Relaxed structures: Si0.75Ge0.25/Si0.53125Ge0.46875 on Si(001)

Each layer is strained to the substrate's lattice, and an alloy is one quasirandom cell.

A superlattice of the two layers (Ge32Si64), relaxed in r2SCAN:
96
Lattice="7.682 0 0 0 7.682 0 0 0 33.3388" pbc="T T T"
Si 3.832 0.019 0.686
Si 3.805 3.824 0.665
Si 0.036 3.86 0.664
Si 0.009 7.665 0.695
Si 5.753 0.017 2.035
Ge 5.76 3.823 2.021
Si 1.923 3.846 2.06
Si 1.929 7.678 2.059
Si 1.944 1.919 3.408
Si 5.736 1.901 3.417
Si 1.929 5.764 3.433
Ge 5.753 5.783 3.455
Si 3.839 1.936 4.796
Ge 7.681 1.912 4.78
Si 3.81 5.745 4.836
Si 0.03 5.77 4.809
Ge 3.839 0.009 6.217
Si 3.817 3.831 6.188
Ge 0.024 3.859 6.208
Ge 0.002 7.664 6.239
Si 1.925 0.025 7.621
Si 1.948 3.815 7.598
Ge 5.731 3.844 7.617
Si 5.757 7.68 7.64
Si 1.924 1.921 8.982
Si 5.759 1.901 9.008
Ge 1.927 5.761 8.987
Si 5.755 5.782 9.015
Si 0.009 1.919 10.354
Si 3.832 1.913 10.357
Si 3.859 5.769 10.382
Si 7.664 5.764 10.382
Si 0.002 0.009 11.738
Si 3.837 0.003 11.733
Si 0.021 3.833 11.721
Si 3.82 3.839 11.705
Si 5.754 0.025 13.089
Si 1.929 3.844 13.093
Ge 5.752 3.814 13.094
Si 1.926 7.679 13.1
Si 1.954 1.92 14.446
Si 5.724 1.893 14.49
Si 1.925 5.761 14.468
Ge 5.756 5.79 14.506
Ge 0.011 1.915 15.819
Si 3.824 1.912 15.871
Si 0.036 5.765 15.854
Si 3.803 5.767 15.88
Si 3.812 3.842 17.225
Si 3.806 7.679 17.246
Ge 0.028 3.856 17.259
Ge 0.036 7.665 17.269
Si 1.957 3.839 18.649
Si 1.952 0 18.671
Ge 5.722 3.844 18.652
Ge 5.73 7.676 18.662
Si 1.956 1.926 20.012
Si 1.919 5.753 20.011
Si 5.727 1.924 20.056
Si 5.767 5.755 20.065
Ge 0.013 1.947 21.4
Si 3.828 1.922 21.427
Si 0.017 5.734 21.39
Ge 3.827 5.76 21.445
Si 3.812 0.031 22.813
Si 3.814 3.81 22.814
Si 0.029 3.87 22.808
Ge 0.03 7.649 22.809
Si 1.949 0.002 24.209
Ge 5.731 0.001 24.212
Si 1.925 3.841 24.186
Ge 5.759 3.841 24.187
Ge 1.904 1.926 25.603
Ge 1.965 5.757 25.601
Ge 5.78 1.928 25.664
Ge 5.716 5.755 25.662
Si 0.019 1.923 27.038
Ge 0.016 5.761 27.036
Ge 3.824 1.928 27.094
Si 3.822 5.754 27.091
Ge 0.031 0.032 28.46
Ge 0.034 3.811 28.465
Si 3.81 3.871 28.479
Si 3.813 7.653 28.462
Ge 5.736 0.001 29.873
Si 1.943 3.843 29.884
Ge 5.739 3.841 29.877
Si 1.946 7.68 29.867
Si 1.958 1.913 31.224
Si 1.897 5.77 31.23
Si 5.726 1.92 31.279
Si 5.789 5.763 31.276
Ge 0.018 1.914 32.621
Si 3.824 1.917 32.645
Si 0.014 5.77 32.64
Ge 3.831 5.767 32.629
